Relaxed structures: Pmc21 ScAlN2(010) [wurtzite (10-10)] on P-3m1 Pr2O3(0001)

4 cells of ScAlN2(010) on 5 of Pr2O3(0001), with [100] along [1-100]; the film is strained by +1.2% and −1.7% in the plane and +0.3% along its normal. The learned potential PET-MAD placed the film on the substrate, for up to three pairs of terminations. DFT then relaxed up to 6 Å on each side of the interface, with the rest of the substrate held and the rest of the film rigid, and the same atoms of each slab alone.

The interface (32 Al, 64 N, 45 O, 30 Pr and 32 Sc atoms), relaxed in r2SCAN+rVV10:
203
Lattice="0 6.7234 0 -9.7045 -3.3617 0 0 0 53.76" pbc="T T F"
O -5.823 -1.123 6.679
O -7.764 2.239 6.679
O -3.883 2.239 6.679
O -0.001 2.239 6.679
O -1.942 5.6 6.679
Pr -7.766 -2.245 7.336
Pr -5.825 1.116 7.336
Pr -1.943 1.116 7.336
Pr -3.884 4.478 7.336
Pr -0.002 4.478 7.336
O -9.701 -3.355 8.889
O -7.761 0.006 8.889
O -3.879 0.006 8.889
O -5.82 3.368 8.889
O -1.938 3.368 8.889
Pr -5.825 -1.122 10.404
Pr -7.766 2.24 10.404
Pr -3.884 2.239 10.404
Pr -0.002 2.24 10.404
Pr -1.943 5.601 10.404
O -7.762 -2.24 11.087
O -9.703 1.121 11.087
O -5.821 1.121 11.087
O -1.939 1.121 11.087
O -3.88 4.483 11.087
O -5.823 -1.121 12.878
O -7.764 2.241 12.878
O -3.882 2.241 12.878
O 0 2.241 12.878
O -1.941 5.603 12.878
Pr -7.764 -2.241 13.527
Pr -5.823 1.121 13.527
Pr -1.941 1.121 13.527
Pr -3.882 4.482 13.527
Pr 0 4.482 13.527
O -7.764 0 15.014
O -3.882 0 15.014
O 0 0 15.014
O -5.823 3.362 15.014
O -1.941 3.362 15.014
Pr -5.823 -1.121 16.501
Pr -7.764 2.241 16.501
Pr -3.882 2.241 16.501
Pr 0 2.241 16.501
Pr -1.941 5.603 16.501
O -7.764 -2.241 17.15
O -5.823 1.121 17.15
O -1.941 1.121 17.15
O -3.882 4.482 17.15
O 0 4.482 17.15
O -7.743 2.195 18.823
O -5.864 -1.166 18.888
O -1.923 5.611 18.862
O -3.868 2.307 19.034
O -9.683 -1.075 19.5
Pr -7.688 -2.37 19.612
Pr -5.811 1.049 19.627
Pr -3.878 4.612 19.634
Pr -0.003 4.631 19.587
Pr -2.052 1.024 19.664
O -3.985 0.018 20.762
O -9.183 3.092 21.051
O -5.943 3.109 21.224
O -2.105 3.918 21.4
O -7.506 0.107 21.532
O -1.841 1.106 22.101
Pr -0.062 2.521 22.191
Pr -3.831 2.322 22.327
Pr -7.797 2.38 22.701
Pr -2.235 5.72 23.147
Pr -6.216 -1.034 23.424
O -9.621 1.18 23.474
O -4.216 4.331 23.533
O -8.54 -2.186 23.551
O -4.319 0.479 23.603
N -6.651 0.689 25.4
Sc -9.321 -2.557 25.456
N -1.732 0.719 25.523
Sc -9.463 0.798 25.499
N -6.5 4.175 25.529
Sc -4.467 0.752 25.587
Sc -4.316 4.123 25.598
N -1.864 4.168 25.614
Al -2.103 2.409 26.448
Al -6.961 2.462 26.385
Al -7.027 -0.922 26.478
N -8.853 2.464 26.524
Al -2.122 5.846 26.529
N -8.917 -0.908 26.567
N -3.992 2.412 26.618
N -4.007 -0.89 26.655
N -6.455 2.436 28.208
N -6.471 -0.906 28.26
N -1.592 2.439 28.265
Al -9.383 2.459 28.347
N -1.557 5.82 28.294
Al -9.416 -0.917 28.369
Al -4.589 -0.91 28.405
Al -4.569 2.44 28.382
N -9.029 -2.593 29.289
N -9.046 0.771 29.284
Sc -6.892 0.777 29.338
N -4.211 0.767 29.31
Sc -6.877 4.118 29.33
N -4.213 4.125 29.297
Sc -2.023 4.127 29.334
Sc -2.031 0.771 29.35
Sc -9.308 -2.594 31.421
Sc -9.308 0.767 31.421
Sc -4.455 0.767 31.421
Sc -4.455 4.129 31.421
N -6.627 0.77 31.468
N -1.774 0.77 31.468
N -6.627 4.132 31.468
N -1.774 4.132 31.468
Al -6.985 -0.915 32.394
Al -6.985 2.447 32.394
Al -2.132 2.447 32.394
Al -2.132 5.808 32.394
N -8.866 -0.915 32.509
N -4.014 -0.915 32.509
N -8.866 2.447 32.509
N -4.014 2.447 32.509
N -6.441 -0.913 34.177
N -6.441 2.449 34.177
N -1.589 2.448 34.177
N -1.589 5.81 34.177
Al -9.41 -0.915 34.293
Al -4.558 -0.915 34.293
Al -9.41 2.447 34.293
Al -4.558 2.447 34.293
N -9.054 -2.589 35.22
N -9.054 0.773 35.22
N -4.202 0.773 35.22
N -4.202 4.134 35.22
Sc -6.88 0.768 35.267
Sc -2.028 0.768 35.267
Sc -6.88 4.129 35.267
Sc -2.028 4.129 35.267
Sc -9.308 -2.594 37.356
Sc -9.308 0.767 37.356
N -6.627 0.77 37.404
Sc -4.455 0.767 37.356
N -1.774 0.77 37.404
N -6.627 4.132 37.404
Sc -4.455 4.129 37.356
N -1.774 4.132 37.404
Al -6.985 -0.915 38.33
Al -6.985 2.447 38.33
Al -2.132 2.447 38.33
Al -2.132 5.808 38.33
N -8.866 -0.915 38.445
N -4.014 -0.915 38.445
N -8.866 2.447 38.445
N -4.014 2.447 38.445
N -6.441 -0.913 40.113
N -6.441 2.449 40.113
N -1.589 2.448 40.113
N -1.589 5.81 40.113
Al -9.41 -0.915 40.228
Al -4.558 -0.915 40.228
Al -9.41 2.447 40.228
Al -4.558 2.447 40.228
N -9.054 -2.589 41.156
N -9.054 0.773 41.156
Sc -6.88 0.768 41.202
N -4.202 0.773 41.156
Sc -2.028 0.768 41.202
Sc -6.88 4.129 41.202
N -4.202 4.134 41.156
Sc -2.028 4.129 41.202
Sc -9.304 -2.59 43.284
Sc -9.304 0.772 43.284
N -6.628 0.772 43.33
Sc -4.452 0.772 43.284
N -1.776 0.772 43.33
N -6.628 4.133 43.33
Sc -4.452 4.133 43.284
N -1.776 4.133 43.33
Al -6.988 -0.909 44.234
Al -6.988 2.453 44.234
Al -2.136 2.453 44.234
Al -2.136 5.814 44.234
N -8.866 -0.91 44.35
N -4.014 -0.91 44.35
N -8.866 2.452 44.35
N -4.014 2.452 44.35
N -6.432 -0.911 46.033
N -6.432 2.45 46.033
N -1.58 2.45 46.033
N -1.58 5.812 46.033
Al -9.362 -0.912 46.176
Al -4.51 -0.912 46.176
Al -9.362 2.45 46.176
Al -4.51 2.45 46.176
N -8.976 -2.594 47.016
N -8.976 0.768 47.016
Sc -6.913 0.77 47.039
N -4.124 0.768 47.016
Sc -2.061 0.77 47.039
Sc -6.913 4.131 47.039
N -4.124 4.13 47.016
Sc -2.061 4.131 47.039

The strained slab of Pmc21 ScAlN2(010) [wurtzite (10-10)] alone (32 Al, 64 N and 32 Sc atoms), relaxed in r2SCAN+rVV10:
128
Lattice="0 6.7234 0 -9.7045 -3.3617 0 0 0 34.56" pbc="T T F"
Sc -9.334 -2.586 6.538
Sc -9.335 0.775 6.537
Sc -4.482 0.775 6.538
Sc -4.483 4.137 6.537
N -6.539 0.775 6.578
N -1.687 0.775 6.578
N -6.54 4.137 6.578
N -1.687 4.137 6.578
Al -6.938 -0.905 7.414
Al -6.938 2.456 7.414
Al -2.086 2.456 7.413
Al -2.086 5.818 7.413
N -8.861 -0.905 7.552
N -4.009 -0.906 7.552
N -8.861 2.456 7.552
N -4.009 2.456 7.552
N -6.44 -0.905 9.236
N -6.44 2.457 9.236
N -1.588 2.457 9.236
N -1.588 5.818 9.236
Al -9.415 -0.905 9.355
Al -4.562 -0.905 9.355
Al -9.415 2.456 9.355
Al -4.562 2.456 9.355
N -9.046 -2.586 10.259
N -9.046 0.775 10.259
Sc -6.877 0.776 10.306
N -4.194 0.775 10.259
Sc -2.024 0.776 10.306
Sc -6.877 4.137 10.306
N -4.194 4.137 10.259
Sc -2.025 4.137 10.306
Sc -9.303 -2.589 12.39
Sc -9.303 0.773 12.39
N -6.622 0.776 12.437
Sc -4.451 0.772 12.39
N -1.77 0.776 12.437
N -6.622 4.137 12.437
Sc -4.451 4.134 12.39
N -1.77 4.137 12.437
Al -6.98 -0.91 13.363
Al -6.98 2.452 13.363
Al -2.128 2.452 13.363
Al -2.128 5.814 13.363
N -8.861 -0.91 13.478
N -4.009 -0.91 13.478
N -8.861 2.452 13.478
N -4.009 2.452 13.478
N -6.436 -0.908 15.146
N -6.436 2.454 15.146
N -1.584 2.454 15.146
N -1.584 5.816 15.146
Al -9.405 -0.91 15.261
Al -4.553 -0.91 15.261
Al -9.405 2.452 15.261
Al -4.553 2.452 15.261
N -9.049 -2.584 16.189
N -9.049 0.778 16.189
Sc -6.875 0.773 16.235
N -4.197 0.778 16.189
Sc -2.023 0.773 16.235
Sc -6.875 4.135 16.235
N -4.197 4.14 16.189
Sc -2.023 4.135 16.235
Sc -9.303 -2.589 18.325
Sc -9.303 0.773 18.325
Sc -4.451 0.772 18.325
Sc -4.451 4.134 18.325
N -6.622 0.776 18.372
N -1.77 0.776 18.372
N -6.622 4.137 18.372
N -1.77 4.137 18.372
Al -6.98 -0.91 19.298
Al -6.98 2.452 19.298
Al -2.128 2.452 19.298
Al -2.128 5.814 19.298
N -8.861 -0.91 19.413
N -4.009 -0.91 19.413
N -8.861 2.452 19.413
N -4.009 2.452 19.413
N -6.436 -0.908 21.081
N -6.436 2.454 21.081
N -1.584 2.454 21.081
N -1.584 5.816 21.081
Al -9.405 -0.91 21.197
Al -4.553 -0.91 21.197
Al -9.405 2.452 21.197
Al -4.553 2.452 21.197
N -9.049 -2.584 22.124
N -9.049 0.778 22.124
N -4.197 0.778 22.124
N -4.197 4.14 22.124
Sc -6.875 0.773 22.171
Sc -2.023 0.773 22.171
Sc -6.875 4.135 22.171
Sc -2.023 4.135 22.171
Sc -9.3 -2.585 24.253
Sc -9.3 0.777 24.253
N -6.623 0.777 24.299
Sc -4.447 0.777 24.253
N -1.771 0.777 24.299
N -6.623 4.139 24.299
Sc -4.447 4.139 24.253
N -1.771 4.139 24.299
Al -6.983 -0.904 25.203
Al -6.983 2.458 25.203
Al -2.131 2.458 25.203
Al -2.131 5.82 25.203
N -8.862 -0.905 25.319
N -4.009 -0.905 25.319
N -8.862 2.457 25.319
N -4.009 2.457 25.319
N -6.427 -0.906 27.001
N -6.427 2.456 27.001
N -1.575 2.456 27.001
N -1.575 5.817 27.001
Al -9.357 -0.907 27.145
Al -4.505 -0.907 27.145
Al -9.357 2.455 27.145
Al -4.505 2.455 27.145
N -8.972 -2.588 27.985
N -8.972 0.773 27.985
Sc -6.909 0.775 28.007
N -4.12 0.773 27.985
Sc -2.057 0.775 28.007
Sc -6.909 4.137 28.007
N -4.12 4.135 27.985
Sc -2.057 4.137 28.007
